Relaxed structures: Im-3m Mo(110) on P42/mbc SeO2(100)

12 cells of Mo(110) on 2 of SeO2(100), with [1-1-1] along [010]; the film is strained by +4.3% and −4.9% in the plane and +0.6% along its normal. The learned potential PET-MAD placed the film on the substrate, for up to three pairs of terminations. DFT then relaxed up to 6 Å on each side of the interface, with the rest of the substrate held and the rest of the film rigid, and the same atoms of each slab alone.

The interface (Mo72O80Se40), relaxed in r2SCAN+rVV10:
192
Lattice="0 8.2437 0 -10.1184 0 0 0 0 48" pbc="T T F"
O -5.074 2.524 7.01
O -0.015 2.524 7.01
Se -5.07 2.302 8.583
Se -0.011 2.302 8.583
O -8.867 0.961 8.769
O -6.324 0.953 8.783
O -3.808 0.961 8.769
O -1.265 0.953 8.783
O -7.582 3.682 8.942
O -2.523 3.682 8.942
Se -7.59 5.262 9.3
Se -2.531 5.262 9.3
Se -7.603 1.067 10.006
Se -2.543 1.067 10.006
O -8.909 5.241 10.509
O -3.849 5.241 10.509
O -7.607 7.723 10.466
O -2.547 7.723 10.466
O -6.307 5.259 10.554
O -1.248 5.259 10.554
Se -5.069 6.588 10.69
Se -0.01 6.588 10.69
O -5.063 1.466 11.354
O -0.004 1.466 11.354
O -10.108 6.756 12.3
O -5.049 6.756 12.3
Se -5.06 1.723 12.957
Se -0.001 1.723 12.957
O -8.849 3.013 13.018
O -6.328 3.016 13.021
O -3.789 3.013 13.018
O -1.268 3.016 13.021
O -7.589 0.502 13.306
O -2.53 0.502 13.306
Se -7.589 7.13 13.59
Se -2.53 7.13 13.59
Se -7.589 3.008 14.308
Se -2.53 3.008 14.308
O -7.589 4.624 14.593
O -2.53 4.624 14.593
Se -5.059 5.824 14.896
Se 0 5.824 14.896
O -8.854 7.114 14.88
O -6.324 7.114 14.88
O -3.794 7.114 14.88
O -1.265 7.114 14.88
O -5.059 2.704 15.508
O 0 2.704 15.508
O -5.059 5.539 16.513
O 0 5.539 16.513
O -8.854 1.13 17.14
O -6.324 1.13 17.14
O -3.794 1.13 17.14
O -1.265 1.13 17.14
Se -5.059 2.42 17.125
Se 0 2.42 17.125
O -7.589 3.619 17.428
O -2.53 3.619 17.428
Se -7.589 5.236 17.712
Se -2.53 5.236 17.712
Se -7.589 1.114 18.43
Se -2.53 1.114 18.43
O -7.589 7.741 18.715
O -2.53 7.741 18.715
O -8.854 5.252 19.002
O -6.324 5.252 19.002
O -3.794 5.252 19.002
O -1.265 5.252 19.002
Se -5.059 6.542 19.018
Se 0 6.542 19.018
O -5.059 1.418 19.63
O 0 1.418 19.63
O -5.059 6.826 20.635
O 0 6.826 20.635
Se -5.059 1.702 21.246
Se 0 1.702 21.246
O -8.854 2.992 21.262
O -6.324 2.992 21.262
O -3.794 2.992 21.262
O -1.265 2.992 21.262
O -7.589 0.502 21.55
O -2.53 0.502 21.55
Se -7.589 7.13 21.834
Se -2.53 7.13 21.834
Se -7.589 3.008 22.552
Se -2.53 3.008 22.552
O -7.612 4.602 22.862
O -2.528 4.604 22.873
O -8.857 7.142 23.127
O -6.319 7.104 23.093
O -3.786 7.145 23.096
O -1.266 7.161 23.137
Se -5.025 5.815 23.239
Se -0.014 5.892 23.247
O -4.78 2.295 23.917
O -0.473 2.561 24.127
O -5.012 5.647 24.837
O -7.477 0.601 24.94
O -0.004 5.726 24.878
O -2.635 1.334 25.176
Se -4.373 1.967 25.448
Se -1.049 2.116 25.576
O -7.011 3.502 25.597
O -4.88 0.265 25.737
O -0.065 0.583 25.743
O -2.774 4.275 26.14
Se -6.66 8.096 26.109
Se -7.584 4.812 26.385
Se -0.341 7.314 26.626
Se -2.957 5.617 27.022
O -6.835 4.642 27.974
Se -8.206 1.643 28.087
Se -2.816 2.374 28.285
O -1.651 5.38 28.272
O -4.166 5.226 28.382
O -0.486 7.989 28.464
O -5.636 0.535 28.836
O -9.71 4.163 28.772
O -8.055 6.894 28.801
O -2.959 7.764 29.075
Mo -1.314 3.844 29.775
Mo -6.526 4.575 29.842
Mo -9.095 0.028 29.893
Mo -1.341 6.607 29.921
Mo -1.503 0.947 29.957
Mo -6.602 1.906 30.034
Mo -4.112 3.799 29.996
Mo -9.005 5.573 29.977
Mo -4.205 6.478 30.014
Mo -6.489 7.365 30.04
Mo -4.126 1.023 30.068
Mo -9.134 2.772 30.124
Mo -2.785 5.079 32.123
Mo -7.789 0.973 32.225
Mo -0.24 1.733 32.186
Mo -2.756 2.388 32.243
Mo -5.309 2.985 32.217
Mo -7.849 3.751 32.198
Mo -0.271 4.492 32.208
Mo -7.816 6.472 32.217
Mo -0.204 7.236 32.243
Mo -2.714 7.855 32.195
Mo -5.291 0.234 32.286
Mo -5.318 5.704 32.254
Mo -1.512 3.405 34.444
Mo -9.097 8.212 34.45
Mo -1.509 0.647 34.483
Mo -4.03 1.312 34.454
Mo -6.572 2.022 34.462
Mo -9.103 2.711 34.455
Mo -4.038 4.074 34.482
Mo -6.575 4.752 34.461
Mo -9.094 5.454 34.482
Mo -1.504 6.158 34.451
Mo -4.036 6.786 34.465
Mo -6.557 7.504 34.487
Mo -5.302 0.298 36.707
Mo -7.832 0.985 36.707
Mo -0.243 1.672 36.707
Mo -2.772 2.359 36.707
Mo -5.302 3.046 36.707
Mo -7.832 3.733 36.707
Mo -0.243 4.42 36.707
Mo -2.772 5.107 36.707
Mo -5.302 5.794 36.707
Mo -7.832 6.481 36.707
Mo -0.243 7.168 36.707
Mo -2.772 7.855 36.707
Mo -1.507 0.641 38.935
Mo -4.037 1.329 38.935
Mo -6.566 2.015 38.935
Mo -9.096 2.702 38.935
Mo -1.507 3.389 38.935
Mo -4.037 4.076 38.935
Mo -6.566 4.763 38.935
Mo -9.096 5.45 38.935
Mo -1.507 6.137 38.935
Mo -4.037 6.824 38.935
Mo -6.566 7.511 38.935
Mo -9.096 8.198 38.935
Mo -5.301 0.296 41.089
Mo -7.831 0.983 41.089
Mo -0.242 1.67 41.089
Mo -2.772 2.357 41.089
Mo -5.301 3.044 41.089
Mo -7.831 3.731 41.089
Mo -0.242 4.418 41.089
Mo -2.772 5.105 41.089
Mo -5.301 5.792 41.089
Mo -7.831 6.479 41.089
Mo -0.242 7.166 41.089
Mo -2.772 7.853 41.089

The strained slab of Im-3m Mo(110) alone (Mo72), relaxed in r2SCAN+rVV10:
72
Lattice="0 8.2437 0 -10.1184 0 0 0 0 24" pbc="T T F"
Mo -0.912 0.542 6.474
Mo -3.441 1.228 6.474
Mo -5.971 1.917 6.474
Mo -8.501 2.6 6.475
Mo -0.911 3.29 6.473
Mo -3.441 3.976 6.475
Mo -5.971 4.663 6.475
Mo -8.501 5.349 6.475
Mo -0.911 6.036 6.475
Mo -3.441 6.727 6.475
Mo -5.969 7.412 6.476
Mo -8.502 8.097 6.475
Mo -4.736 0.172 8.619
Mo -7.265 0.859 8.619
Mo -9.794 1.546 8.619
Mo -2.206 2.233 8.619
Mo -4.736 2.919 8.619
Mo -7.265 3.607 8.619
Mo -9.794 4.294 8.619
Mo -2.206 4.981 8.618
Mo -4.735 5.668 8.619
Mo -7.265 6.355 8.619
Mo -9.794 7.042 8.619
Mo -2.206 7.729 8.619
Mo -0.936 0.521 10.856
Mo -3.466 1.208 10.857
Mo -5.995 1.895 10.857
Mo -8.525 2.582 10.857
Mo -0.936 3.268 10.856
Mo -3.465 3.956 10.857
Mo -5.995 4.643 10.856
Mo -8.525 5.33 10.856
Mo -0.936 6.016 10.856
Mo -3.466 6.704 10.856
Mo -5.995 7.391 10.857
Mo -8.525 8.078 10.857
Mo -4.725 0.181 13.115
Mo -7.255 0.868 13.115
Mo -9.784 1.555 13.115
Mo -2.195 2.242 13.115
Mo -4.725 2.929 13.115
Mo -7.255 3.616 13.115
Mo -9.784 4.303 13.115
Mo -2.195 4.99 13.115
Mo -4.725 5.677 13.115
Mo -7.255 6.364 13.115
Mo -9.784 7.051 13.115
Mo -2.195 7.738 13.115
Mo -0.93 0.525 15.343
Mo -3.46 1.212 15.343
Mo -5.989 1.899 15.343
Mo -8.519 2.586 15.343
Mo -0.93 3.272 15.343
Mo -3.46 3.959 15.343
Mo -5.989 4.646 15.343
Mo -8.519 5.333 15.343
Mo -0.93 6.02 15.343
Mo -3.46 6.707 15.343
Mo -5.989 7.394 15.343
Mo -8.519 8.081 15.343
Mo -4.724 0.179 17.497
Mo -7.254 0.866 17.497
Mo -9.784 1.553 17.497
Mo -2.195 2.24 17.497
Mo -4.724 2.927 17.497
Mo -7.254 3.614 17.497
Mo -9.784 4.301 17.497
Mo -2.195 4.988 17.497
Mo -4.724 5.675 17.497
Mo -7.254 6.362 17.497
Mo -9.784 7.049 17.497
Mo -2.195 7.736 17.497
